Relaxed structures from a DFT study of these cases:
- tricarbonyl(cycloheptatriene)molybdenum adsorbed on a full inhibitor layer of bis(dimethylamino)dimethylsilane (bound by SiMe2(NMe2)2 + H* → SiC4H12N* + C2H7N; 1.8 per nm²) on amorphous Al2O3 with 7.2 OH per nm²
- the reaction [C4H12NSi]* + Mo(cht)(CO)3 → [C4H12NSi]Mo(cht)(CO)2* + CO (Mo(cht)(CO)3 = tricarbonyl(cycloheptatriene)molybdenum) at a full inhibitor layer of bis(dimethylamino)dimethylsilane (bound by SiMe2(NMe2)2 + H* → SiC4H12N* + C2H7N; 1.8 per nm²) on amorphous Al2O3 with 7.2 OH per nm²
- the reaction Mo(cht)(CO)3 → Mo(cht)(CO)2* + CO (Mo(cht)(CO)3 = tricarbonyl(cycloheptatriene)molybdenum) at a full inhibitor layer of bis(dimethylamino)dimethylsilane (bound by SiMe2(NMe2)2 + H* → SiC4H12N* + C2H7N; 1.8 per nm²) on amorphous Al2O3 with 7.2 OH per nm²
- tricarbonyl(cycloheptatriene)molybdenum adsorbed on a full inhibitor layer of bis(dimethylamino)dimethylsilane (bound by SiMe2(NMe2)2 + H* → SiC4H12N* + C2H7N; 1.8 per nm²), less one molecule per cell, on amorphous Al2O3 with 7.2 OH per nm²
- the reaction Mo(cht)(CO)3 → Mo(cht)(CO)2* + CO (Mo(cht)(CO)3 = tricarbonyl(cycloheptatriene)molybdenum) at a full inhibitor layer of bis(dimethylamino)dimethylsilane (bound by SiMe2(NMe2)2 + H* → SiC4H12N* + C2H7N; 1.8 per nm²), less one molecule per cell, on amorphous Al2O3 with 7.2 OH per nm²
- the reaction [C4H12NSi]* + Mo(cht)(CO)3 → [C4H12NSi]Mo(cht)(CO)2* + CO (Mo(cht)(CO)3 = tricarbonyl(cycloheptatriene)molybdenum) at a full inhibitor layer of bis(dimethylamino)dimethylsilane (bound by SiMe2(NMe2)2 + H* → SiC4H12N* + C2H7N; 1.8 per nm²), less one molecule per cell, on amorphous Al2O3 with 7.2 OH per nm²

They can include metastable forms and reference structures, such as a clean host or a free molecule. Learned potentials proposed many of the starting structures, and made any amorphous part.

A slab (Al36C18H44MoN2O64Si2), relaxed in r2SCAN+rVV10 with the first 52 atoms held:
167
Lattice="10.3634 0 0 -0.0736 10.699 0 0 0 32.5" pbc="T T F"
H 0.559 4.656 6
H 9.607 0.713 6.199
H 5.632 10.403 6.731
O 0.467 5.129 6.829
O 9.748 10.666 6.761
H 9.216 6.821 7.071
O 5.081 10.394 7.52
H 5.85 3.325 7.611
H 1.074 0.032 7.696
O 8.667 6.339 7.703
O 9.895 2.857 7.856
O 7.309 9.059 7.923
O 7.394 1.112 8.008
O 5.21 2.731 8.013
O 2.407 3.369 8.13
Al 9.449 4.684 8.081
Al 1.776 5.05 8.104
O 2.843 6.349 8.106
Al 8.641 10.293 8.097
O 1.708 0.529 8.281
Al 1.059 2.227 8.485
Al 5.694 1.061 8.626
O 7.882 4.029 8.639
O 9.609 8.793 8.656
Al 8.473 2.212 8.85
Al 5.698 9.097 8.78
Al 8.071 7.672 8.858
O 3.776 9.044 9.201
Al 3.864 3.176 9.336
O 0.419 4.942 9.326
O 9.387 0.712 9.424
Al 3.141 7.388 9.432
O 4.031 1.361 9.509
O 6.329 7.542 9.528
Al 2.936 10.63 9.5
O 5.972 10.427 9.972
Al 6.879 4.149 10.114
O 0.801 2.328 10.245
O 5.134 4.168 10.174
Al 10.305 8.272 10.16
O 1.593 7.613 10.329
O 9.011 7.104 10.36
O 7.605 2.534 10.503
O 2.728 4.054 10.619
Al 0.226 0.58 10.739
O 4.096 6.629 10.674
Al 0.954 4.024 10.781
O 1.936 10.629 10.955
O 7.274 5.504 11.122
Al 5.875 6.843 11.183
O 9.971 9.604 11.252
Al 4.009 4.947 11.604
Al 5.882 10.117 11.64
Al 8.892 5.934 11.703
O 10.055 4.546 11.951
Al 8.011 1.813 12.087
Al 1.99 7.262 12.083
O 9.739 1.324 12.215
O 6.367 8.452 12.204
O 4.385 10.536 12.497
O 6.882 0.549 12.578
O 2.474 5.642 12.569
O 5.236 5.97 12.617
O 0.272 7.414 12.663
Al 2.55 10.395 12.69
O 4.511 3.565 12.758
Al 10.1 9.117 12.895
O 2.722 8.535 13.064
O 7.628 3.117 13.177
O 2.311 1.424 13.331
O 8.615 5.918 13.513
O 0.871 10.229 13.538
Al 0.395 1.209 13.715
Al 3.495 2.59 13.826
Al 6.009 3.343 13.768
Al 9.675 4.358 13.809
Al 7.068 8.523 13.889
O 8.817 8.602 13.942
Al 5.354 0.238 14.034
O 0.317 2.921 14.32
Al 2.272 5.351 14.316
Al 5.131 6.154 14.319
O 5.076 1.916 14.489
O 0.55 5.509 14.543
Al 9.962 7.04 14.463
H 1.249 3.249 14.647
O 2.646 3.74 14.814
O 6.49 7.154 14.811
O 6.631 10.02 14.806
O 6.046 4.722 14.897
O 3.491 6.572 14.858
Al 2.833 8.33 14.936
O 3.896 9.97 14.899
O 9.409 0.943 14.958
Al 7.64 5.623 15.091
O 0.97 8.058 15.203
O 8.648 4.122 15.338
Al 8.053 10.672 15.693
Al 9.143 2.513 15.903
O 8.851 6.729 15.945
H 3.914 10.064 15.866
H 0.76 8.348 16.122
H 8.535 7.58 16.322
O 7.65 1.536 16.537
O 3.082 8.511 16.693
H 4.578 1.297 16.848
O 8.493 9.377 16.753
H 9.394 9.325 17.098
H 1.153 5.908 17.23
O 10.175 2.634 17.291
H 0.329 3.442 17.338
H 4.526 3.544 17.394
H 5.393 5.074 17.402
H 2.863 5.558 17.535
H 5.28 10.525 17.484
C 5.142 0.882 17.686
H 1.678 10.625 17.67
Si 6.744 1.795 17.938
C 1.989 6.097 17.912
C 5.22 4.153 17.975
Si 2.366 7.926 18.013
N 0.791 8.755 18.104
N 6.465 3.455 18.222
H 7.706 5.171 18.236
H 0.094 0.035 18.26
C 0.963 10.19 18.372
H 4.508 0.918 18.573
H 10.003 7.132 18.814
C 7.454 4.304 18.866
H 4.735 4.449 18.917
H 1.732 5.676 18.889
H 8.381 3.761 19.044
C 10.236 8.16 19.087
H 9.297 8.719 19.118
H 2.85 2.951 19.181
H 7.756 10.677 19.183
C 7.752 1.06 19.316
H 8.764 1.468 19.295
H 0.587 2.374 19.45
H 1.327 10.372 19.392
H 4.316 7.759 19.516
C 3.399 8.352 19.501
H 3.688 9.405 19.464
H 7.087 4.692 19.824
C 2.588 2.463 20.114
H 0.29 8.163 20.105
H 7.311 1.259 20.296
C 1.254 2.145 20.277
H 2.883 8.17 20.446
H 4.657 2.335 20.584
H 3.801 0.816 20.826
C 3.72 1.906 20.944
O 9.679 5.534 20.915
C 0.183 4.854 21.265
O 3.916 5.762 21.341
H 9.921 1.448 21.378
C 0.617 1.66 21.466
C 3.024 5.07 21.578
Mo 1.631 3.724 21.979
C 3.548 2.277 22.396
C 1.157 1.557 22.757
H 4.42 2.658 22.915
C 2.479 1.905 23.188
H 0.462 1.281 23.54
C 1.206 4.644 23.671
H 2.597 2.007 24.262
O 0.916 5.211 24.633

A slab (Al36C18H44MoN2O64Si2), relaxed in r2SCAN+rVV10 with the first 52 atoms held:
167
Lattice="10.3634 0 0 -0.0736 10.699 0 0 0 32.5" pbc="T T F"
H 0.559 4.656 6
H 9.607 0.713 6.199
H 5.632 10.403 6.731
O 0.467 5.129 6.829
O 9.748 10.666 6.761
H 9.216 6.821 7.071
O 5.081 10.394 7.52
H 5.85 3.325 7.611
H 1.074 0.032 7.696
O 8.667 6.339 7.703
O 9.895 2.857 7.856
O 7.309 9.059 7.923
O 7.394 1.112 8.008
O 5.21 2.731 8.013
O 2.407 3.369 8.13
Al 9.449 4.684 8.081
Al 1.776 5.05 8.104
O 2.843 6.349 8.106
Al 8.641 10.293 8.097
O 1.708 0.529 8.281
Al 1.059 2.227 8.485
Al 5.694 1.061 8.626
O 7.882 4.029 8.639
O 9.609 8.793 8.656
Al 8.473 2.212 8.85
Al 5.698 9.097 8.78
Al 8.071 7.672 8.858
O 3.776 9.044 9.201
Al 3.864 3.176 9.336
O 0.419 4.942 9.326
O 9.387 0.712 9.424
Al 3.141 7.388 9.432
O 4.031 1.361 9.509
O 6.329 7.542 9.528
Al 2.936 10.63 9.5
O 5.972 10.427 9.972
Al 6.879 4.149 10.114
O 0.801 2.328 10.245
O 5.134 4.168 10.174
Al 10.305 8.272 10.16
O 1.593 7.613 10.329
O 9.011 7.104 10.36
O 7.605 2.534 10.503
O 2.728 4.054 10.619
Al 0.226 0.58 10.739
O 4.096 6.629 10.674
Al 0.954 4.024 10.781
O 1.936 10.629 10.955
O 7.274 5.504 11.122
Al 5.875 6.843 11.183
O 9.971 9.604 11.252
Al 4.009 4.947 11.604
Al 5.881 10.117 11.641
Al 8.892 5.932 11.703
O 10.057 4.545 11.955
Al 8.009 1.813 12.088
Al 1.992 7.264 12.083
O 9.739 1.328 12.211
O 6.367 8.452 12.204
O 4.383 10.538 12.497
O 6.882 0.546 12.58
O 2.474 5.643 12.568
O 5.237 5.97 12.616
O 0.276 7.42 12.666
Al 2.549 10.398 12.69
O 4.507 3.568 12.763
Al 10.098 9.121 12.895
O 2.727 8.537 13.065
O 7.62 3.116 13.175
O 2.306 1.427 13.327
O 8.618 5.921 13.512
O 0.871 10.231 13.539
Al 0.388 1.21 13.712
Al 3.491 2.589 13.828
Al 6.005 3.342 13.772
Al 9.683 4.363 13.814
Al 7.068 8.522 13.888
O 8.817 8.603 13.945
Al 5.354 0.241 14.033
O 0.314 2.917 14.344
Al 2.273 5.352 14.315
Al 5.134 6.152 14.319
O 5.071 1.917 14.491
O 0.554 5.515 14.543
Al 9.965 7.044 14.463
H 1.256 3.249 14.657
O 2.636 3.737 14.812
O 6.492 7.153 14.811
O 6.622 10.014 14.808
O 9.383 0.938 14.929
O 6.046 4.722 14.899
O 3.494 6.57 14.855
Al 2.846 8.329 14.933
O 3.89 9.98 14.9
Al 7.642 5.622 15.092
O 0.981 8.062 15.206
O 8.649 4.126 15.331
Al 8.039 10.678 15.691
Al 9.138 2.511 15.886
O 8.853 6.734 15.944
H 3.918 10.072 15.867
H 0.766 8.356 16.12
H 8.536 7.584 16.32
O 7.628 1.544 16.518
O 3.123 8.499 16.691
O 8.491 9.391 16.763
H 4.533 1.386 16.976
H 9.395 9.357 17.101
O 10.092 2.531 17.319
H 1.068 5.951 17.254
H 1.691 10.63 17.302
H 0.521 3.066 17.38
H 4.612 3.666 17.414
H 5.485 5.194 17.494
H 2.775 5.557 17.513
H 5.246 10.609 17.589
C 5.145 0.975 17.782
Si 6.779 1.851 17.939
C 1.93 6.129 17.907
C 5.319 4.239 18.012
Si 2.384 7.935 18.003
H 0.219 0.166 18.113
N 0.865 8.858 18.099
N 6.569 3.529 18.188
C 1.087 10.309 18.152
H 7.794 5.25 18.254
O 2.379 2.764 18.585
H 4.567 1.05 18.706
C 7.587 4.339 18.835
H 8.529 3.796 18.912
H 1.691 5.718 18.89
H 4.845 4.473 18.978
H 10.101 7.36 19.061
H 1.613 10.623 19.066
H 7.872 0.03 19.173
C -0.023 8.416 19.179
H 9.402 8.978 19.16
C 7.793 1.111 19.316
H 8.802 1.53 19.314
H 4.338 7.631 19.467
C 3.442 8.256 19.508
H 3.776 9.296 19.546
C 2.067 2.779 19.697
H 7.273 4.657 19.84
H 0.428 8.553 20.176
H 7.322 1.3 20.284
H 2.925 8.019 20.442
O 10.157 5.34 20.712
H 0.045 0.243 20.874
C 0.445 4.443 21.036
H 2.401 0.043 21.068
Mo 1.528 2.894 21.591
C 0.503 0.779 21.698
C 1.914 0.592 21.867
C 3.082 4.084 21.908
H 9.02 1.757 21.992
O 3.993 4.752 22.137
C 10.033 1.686 22.37
H 3.792 1.019 22.706
C 2.724 1.152 22.836
C 0.034 2.636 23.38
H 9.668 3.421 23.551
C 1.252 2.753 24.022
C 2.244 1.628 24.185
H 1.391 3.632 24.639
H 3.099 1.997 24.749
H 1.812 0.8 24.763

A slab (Al36C18H44MoN2O64Si2), relaxed in r2SCAN+rVV10 with the first 52 atoms held:
167
Lattice="10.3634 0 0 -0.0736 10.699 0 0 0 32.5" pbc="T T F"
H 0.559 4.656 6
H 9.607 0.713 6.199
H 5.632 10.403 6.731
O 0.467 5.129 6.829
O 9.748 10.666 6.761
H 9.216 6.821 7.071
O 5.081 10.394 7.52
H 5.85 3.325 7.611
H 1.074 0.032 7.696
O 8.667 6.339 7.703
O 9.895 2.857 7.856
O 7.309 9.059 7.923
O 7.394 1.112 8.008
O 5.21 2.731 8.013
O 2.407 3.369 8.13
Al 9.449 4.684 8.081
Al 1.776 5.05 8.104
O 2.843 6.349 8.106
Al 8.641 10.293 8.097
O 1.708 0.529 8.281
Al 1.059 2.227 8.485
Al 5.694 1.061 8.626
O 7.882 4.029 8.639
O 9.609 8.793 8.656
Al 8.473 2.212 8.85
Al 5.698 9.097 8.78
Al 8.071 7.672 8.858
O 3.776 9.044 9.201
Al 3.864 3.176 9.336
O 0.419 4.942 9.326
O 9.387 0.712 9.424
Al 3.141 7.388 9.432
O 4.031 1.361 9.509
O 6.329 7.542 9.528
Al 2.936 10.63 9.5
O 5.972 10.427 9.972
Al 6.879 4.149 10.114
O 0.801 2.328 10.245
O 5.134 4.168 10.174
Al 10.305 8.272 10.16
O 1.593 7.613 10.329
O 9.011 7.104 10.36
O 7.605 2.534 10.503
O 2.728 4.054 10.619
Al 0.226 0.58 10.739
O 4.096 6.629 10.674
Al 0.954 4.024 10.781
O 1.936 10.629 10.955
O 7.274 5.504 11.122
Al 5.875 6.843 11.183
O 9.971 9.604 11.252
Al 4.009 4.947 11.604
Al 5.882 10.117 11.64
Al 8.892 5.934 11.703
O 10.054 4.546 11.951
Al 8.011 1.813 12.086
Al 1.99 7.261 12.083
O 9.739 1.324 12.216
O 6.368 8.452 12.204
O 4.385 10.535 12.497
O 6.882 0.549 12.578
O 2.473 5.641 12.568
O 5.236 5.97 12.617
O 0.271 7.414 12.663
Al 2.55 10.395 12.69
O 4.511 3.565 12.758
Al 10.1 9.117 12.895
O 2.722 8.535 13.064
O 7.629 3.117 13.177
O 2.311 1.423 13.331
O 8.615 5.917 13.513
O 0.871 10.228 13.538
Al 0.395 1.209 13.715
Al 3.495 2.59 13.825
Al 6.009 3.342 13.767
Al 9.675 4.356 13.809
Al 7.068 8.522 13.889
O 8.817 8.601 13.942
Al 5.354 0.238 14.033
O 0.318 2.921 14.32
Al 2.272 5.351 14.316
Al 5.131 6.154 14.319
O 5.076 1.916 14.488
O 0.55 5.508 14.544
Al 9.962 7.04 14.464
H 1.25 3.249 14.647
O 2.646 3.739 14.813
O 6.49 7.153 14.811
O 6.631 10.019 14.806
O 6.046 4.721 14.897
O 3.491 6.571 14.857
Al 2.833 8.329 14.935
O 3.895 9.971 14.897
O 9.408 0.943 14.958
Al 7.64 5.622 15.092
O 0.971 8.056 15.204
O 8.647 4.121 15.339
Al 8.053 10.67 15.693
Al 9.141 2.512 15.905
O 8.851 6.728 15.945
H 3.912 10.066 15.864
H 0.762 8.343 16.124
H 8.535 7.579 16.322
O 7.649 1.532 16.539
O 3.085 8.511 16.692
H 4.581 1.307 16.842
O 8.493 9.374 16.752
H 9.395 9.324 17.097
H 1.173 5.899 17.223
O 10.175 2.632 17.292
H 0.325 3.442 17.342
H 4.548 3.557 17.401
H 5.43 5.079 17.422
H 2.882 5.557 17.543
H 5.271 10.528 17.476
C 5.139 0.886 17.681
H 1.674 10.621 17.665
Si 6.746 1.786 17.942
C 2.004 6.093 17.912
C 5.244 4.157 17.989
Si 2.373 7.924 18.013
N 0.796 8.748 18.105
N 6.479 3.445 18.243
H 0.092 0.025 18.262
H 7.746 5.142 18.269
C 0.964 10.184 18.371
H 4.501 0.922 18.565
H 10.022 7.119 18.822
C 7.474 4.28 18.897
H 4.755 4.453 18.929
H 1.74 5.673 18.888
H 8.39 3.723 19.086
C 10.242 8.151 19.088
H 9.297 8.7 19.11
H 2.846 2.958 19.175
H 7.742 10.647 19.17
C 7.747 1.029 19.314
H 8.763 1.427 19.299
H 1.33 10.369 19.39
H 0.583 2.381 19.45
H 4.325 7.761 19.513
C 3.408 8.353 19.499
H 3.696 9.406 19.46
H 7.101 4.675 19.85
C 2.588 2.465 20.105
H 0.291 8.166 20.108
H 7.306 1.222 20.295
C 1.254 2.147 20.273
H 2.894 8.171 20.445
H 4.658 2.327 20.566
H 3.795 0.811 20.81
C 3.721 1.902 20.93
O 9.682 5.534 20.931
C 0.187 4.852 21.278
O 3.918 5.762 21.347
H 9.927 1.442 21.379
C 0.623 1.655 21.462
C 3.028 5.067 21.583
Mo 1.637 3.717 21.98
C 3.556 2.271 22.383
C 1.169 1.546 22.75
H 4.43 2.652 22.899
C 2.492 1.894 23.179
H 0.478 1.262 23.535
C 1.209 4.628 23.677
H 2.614 1.99 24.253
O 0.926 5.189 24.644

A slab (Al36C8H36N2O61Si2), relaxed in r2SCAN+rVV10 with the first 52 atoms held:
145
Lattice="10.3634 0 0 -0.0736 10.699 0 0 0 27.5" pbc="T T F"
H 0.559 4.656 6
H 9.607 0.713 6.199
H 5.632 10.403 6.731
O 0.467 5.129 6.829
O 9.748 10.666 6.761
H 9.216 6.821 7.071
O 5.081 10.394 7.52
H 5.85 3.325 7.611
H 1.074 0.032 7.696
O 8.667 6.339 7.703
O 9.895 2.857 7.856
O 7.309 9.059 7.923
O 7.394 1.112 8.008
O 5.21 2.731 8.013
O 2.407 3.369 8.13
Al 9.449 4.684 8.081
Al 1.776 5.05 8.104
O 2.843 6.349 8.106
Al 8.641 10.293 8.097
O 1.708 0.529 8.281
Al 1.059 2.227 8.485
Al 5.694 1.061 8.626
O 7.882 4.029 8.639
O 9.609 8.793 8.656
Al 8.473 2.212 8.85
Al 5.698 9.097 8.78
Al 8.071 7.672 8.858
O 3.776 9.044 9.201
Al 3.864 3.176 9.336
O 0.419 4.942 9.326
O 9.387 0.712 9.424
Al 3.141 7.388 9.432
O 4.031 1.361 9.509
O 6.329 7.542 9.528
Al 2.936 10.63 9.5
O 5.972 10.427 9.972
Al 6.879 4.149 10.114
O 0.801 2.328 10.245
O 5.134 4.168 10.174
Al 10.305 8.272 10.16
O 1.593 7.613 10.329
O 9.011 7.104 10.36
O 7.605 2.534 10.503
O 2.728 4.054 10.619
Al 0.226 0.58 10.739
O 4.096 6.629 10.674
Al 0.954 4.024 10.781
O 1.936 10.629 10.955
O 7.274 5.504 11.122
Al 5.875 6.843 11.183
O 9.971 9.604 11.252
Al 4.009 4.947 11.604
Al 5.879 10.117 11.642
Al 8.892 5.934 11.702
O 10.056 4.546 11.952
Al 8.009 1.812 12.088
Al 1.992 7.263 12.083
O 9.738 1.325 12.213
O 6.365 8.453 12.206
O 4.383 10.534 12.506
O 6.88 0.547 12.581
O 2.476 5.643 12.569
O 5.236 5.97 12.616
O 0.273 7.415 12.659
Al 2.549 10.395 12.688
O 4.509 3.566 12.764
Al 10.101 9.117 12.894
O 2.724 8.535 13.068
O 7.623 3.113 13.179
O 2.312 1.421 13.336
O 8.616 5.919 13.511
O 0.873 10.229 13.535
Al 0.395 1.208 13.713
Al 3.495 2.588 13.831
Al 6.008 3.341 13.776
Al 9.681 4.362 13.809
Al 7.07 8.525 13.89
O 8.819 8.599 13.941
Al 5.361 0.237 14.04
O 0.317 2.921 14.321
Al 2.274 5.351 14.315
Al 5.134 6.155 14.318
O 5.073 1.914 14.497
O 0.553 5.515 14.54
Al 9.959 7.041 14.456
H 1.253 3.249 14.647
O 2.64 3.738 14.814
O 6.492 7.156 14.812
O 6.639 10.019 14.813
O 9.409 0.938 14.948
O 6.047 4.725 14.9
O 3.493 6.571 14.861
Al 2.836 8.328 14.941
O 3.917 9.948 14.917
Al 7.642 5.622 15.093
O 0.966 8.065 15.193
O 8.654 4.126 15.334
Al 8.058 10.677 15.702
Al 9.157 2.514 15.89
O 8.855 6.734 15.941
H 3.95 10.033 15.885
H 0.746 8.383 16.094
H 8.545 7.588 16.317
O 7.653 1.544 16.528
O 3.057 8.497 16.706
O 8.507 9.383 16.763
H 4.566 1.213 16.926
H 9.399 9.353 17.135
H 0.959 5.976 17.21
O 10.17 2.59 17.286
H 5.124 5.021 17.344
H 0.417 3.324 17.365
H 4.391 3.425 17.419
H 2.659 5.531 17.43
H 5.329 10.502 17.621
H 1.748 10.632 17.605
C 5.172 0.865 17.765
Si 6.747 1.843 17.919
C 5.077 4.096 17.935
C 1.832 6.105 17.858
H 7.434 5.346 17.967
Si 2.324 7.904 18.012
N 6.395 3.511 18.069
H 0.188 0.14 18.23
N 0.814 8.827 18.171
C 1.04 10.27 18.353
H 8.364 4.002 18.628
C 7.368 4.446 18.598
H 4.568 0.946 18.673
H 1.599 5.663 18.831
H 4.644 4.354 18.913
H 10.019 7.272 18.997
C 10.261 8.316 19.197
H 9.325 8.882 19.189
H 7.929 0.161 19.252
C 7.793 1.243 19.332
H 8.783 1.702 19.303
H 4.323 7.539 19.392
H 1.438 10.505 19.351
C 3.42 8.146 19.501
H 7.102 4.786 19.609
H 3.737 9.186 19.599
H 0.32 8.395 20.21
H 7.33 1.459 20.297
H 2.933 7.847 20.432

A slab (Al36C17H44MoN2O63Si2), relaxed in r2SCAN+rVV10 with the first 52 atoms held:
165
Lattice="10.3634 0 0 -0.0736 10.699 0 0 0 32.5" pbc="T T F"
H 0.559 4.656 6
H 9.607 0.713 6.199
H 5.632 10.403 6.731
O 0.467 5.129 6.829
O 9.748 10.666 6.761
H 9.216 6.821 7.071
O 5.081 10.394 7.52
H 5.85 3.325 7.611
H 1.074 0.032 7.696
O 8.667 6.339 7.703
O 9.895 2.857 7.856
O 7.309 9.059 7.923
O 7.394 1.112 8.008
O 5.21 2.731 8.013
O 2.407 3.369 8.13
Al 9.449 4.684 8.081
Al 1.776 5.05 8.104
O 2.843 6.349 8.106
Al 8.641 10.293 8.097
O 1.708 0.529 8.281
Al 1.059 2.227 8.485
Al 5.694 1.061 8.626
O 7.882 4.029 8.639
O 9.609 8.793 8.656
Al 8.473 2.212 8.85
Al 5.698 9.097 8.78
Al 8.071 7.672 8.858
O 3.776 9.044 9.201
Al 3.864 3.176 9.336
O 0.419 4.942 9.326
O 9.387 0.712 9.424
Al 3.141 7.388 9.432
O 4.031 1.361 9.509
O 6.329 7.542 9.528
Al 2.936 10.63 9.5
O 5.972 10.427 9.972
Al 6.879 4.149 10.114
O 0.801 2.328 10.245
O 5.134 4.168 10.174
Al 10.305 8.272 10.16
O 1.593 7.613 10.329
O 9.011 7.104 10.36
O 7.605 2.534 10.503
O 2.728 4.054 10.619
Al 0.226 0.58 10.739
O 4.096 6.629 10.674
Al 0.954 4.024 10.781
O 1.936 10.629 10.955
O 7.274 5.504 11.122
Al 5.875 6.843 11.183
O 9.971 9.604 11.252
Al 4.009 4.947 11.604
Al 5.878 10.116 11.645
Al 8.897 5.932 11.702
O 10.045 4.536 11.94
Al 8.015 1.805 12.08
Al 1.982 7.261 12.081
O 9.737 1.314 12.227
O 6.368 8.455 12.217
O 4.388 10.519 12.529
O 6.883 0.548 12.577
O 2.479 5.646 12.567
O 5.234 5.968 12.608
O 0.249 7.394 12.633
O 4.531 3.545 12.725
Al 2.543 10.393 12.692
Al 10.102 9.104 12.897
O 2.692 8.545 13.07
O 7.659 3.121 13.167
O 2.334 1.399 13.357
O 8.604 5.893 13.515
O 0.847 10.237 13.556
Al 0.376 1.213 13.74
Al 6.027 3.343 13.732
Al 3.521 2.579 13.805
Al 9.655 4.311 13.797
Al 7.072 8.531 13.904
O 8.818 8.591 13.948
Al 5.375 0.224 14.057
O 0.358 2.924 14.277
Al 2.274 5.354 14.314
Al 5.138 6.167 14.304
Al 9.937 7.001 14.434
O 5.106 1.914 14.474
O 0.544 5.485 14.512
H 1.278 3.252 14.591
O 2.697 3.748 14.787
O 6.056 4.726 14.845
O 3.5 6.601 14.836
O 6.49 7.161 14.825
O 6.68 10.041 14.831
O 9.4 0.999 15.04
Al 2.81 8.33 14.959
O 3.941 9.896 14.954
Al 7.639 5.605 15.101
O 0.933 8.046 15.133
O 8.64 4.084 15.344
Al 8.109 10.623 15.783
O 8.864 6.69 15.937
H 3.965 10.019 15.918
Al 9.049 2.514 16.042
H 0.692 8.455 15.974
H 8.611 7.56 16.334
H 4.607 1.201 16.674
H 1.447 5.958 16.737
O 2.85 8.496 16.749
O 8.632 9.259 16.715
H 2.14 0.91 16.781
O 7.781 1.401 16.816
H 4.65 3.636 16.902
H 3.009 5.127 16.865
H 5.402 5.203 17.192
H 5.504 10.516 17.245
O 10.068 2.903 17.422
H 2.437 3.179 17.36
H 0.11 3.774 17.36
C 2.309 5.771 17.387
C 5.181 0.806 17.508
C 5.257 4.201 17.608
H 5.438 7.457 17.706
H 8.684 9.402 17.674
C 2.202 1.135 17.843
N 6.533 3.558 17.828
Si 6.633 1.84 17.988
Si 2.986 7.42 17.965
C 2.481 2.491 18.198
H 1.912 5.225 18.245
H 7.604 5.326 18.247
H 0.222 7.846 18.152
H 1.638 9.828 18.252
H 4.517 0.661 18.355
H 4.692 4.324 18.542
C 4.753 7.475 18.559
C 1.945 0.071 18.721
C 7.367 4.361 18.717
H 8.311 3.858 18.93
H 4.91 8.431 19.071
Mo 0.478 1.737 19.227
H 5.04 6.677 19.245
C 0.544 7.548 19.155
C 9.524 0.375 19.281
H 0.258 6.491 19.291
N 1.968 7.774 19.334
O 8.77 10.107 19.328
C 2.633 3.044 19.448
H 2.703 4.122 19.495
H 6.868 4.574 19.675
C 6.839 1.469 19.791
H -0.038 8.14 19.868
H 6.746 0.408 20.016
C 1.761 0.11 20.13
H 5.971 1.982 20.225
H 7.724 1.854 20.282
H 1.256 9.907 20.546
C 2.903 2.315 20.736
C 9.919 2.688 20.694
C 2.391 7.372 20.662
H 3.918 1.893 20.758
H 2.271 6.288 20.839
H 3.433 7.634 20.839
C 1.862 1.245 20.953
H 1.786 7.879 21.423
H 2.849 3.035 21.554
O 9.471 3.187 21.641
H 1.514 1.113 21.971
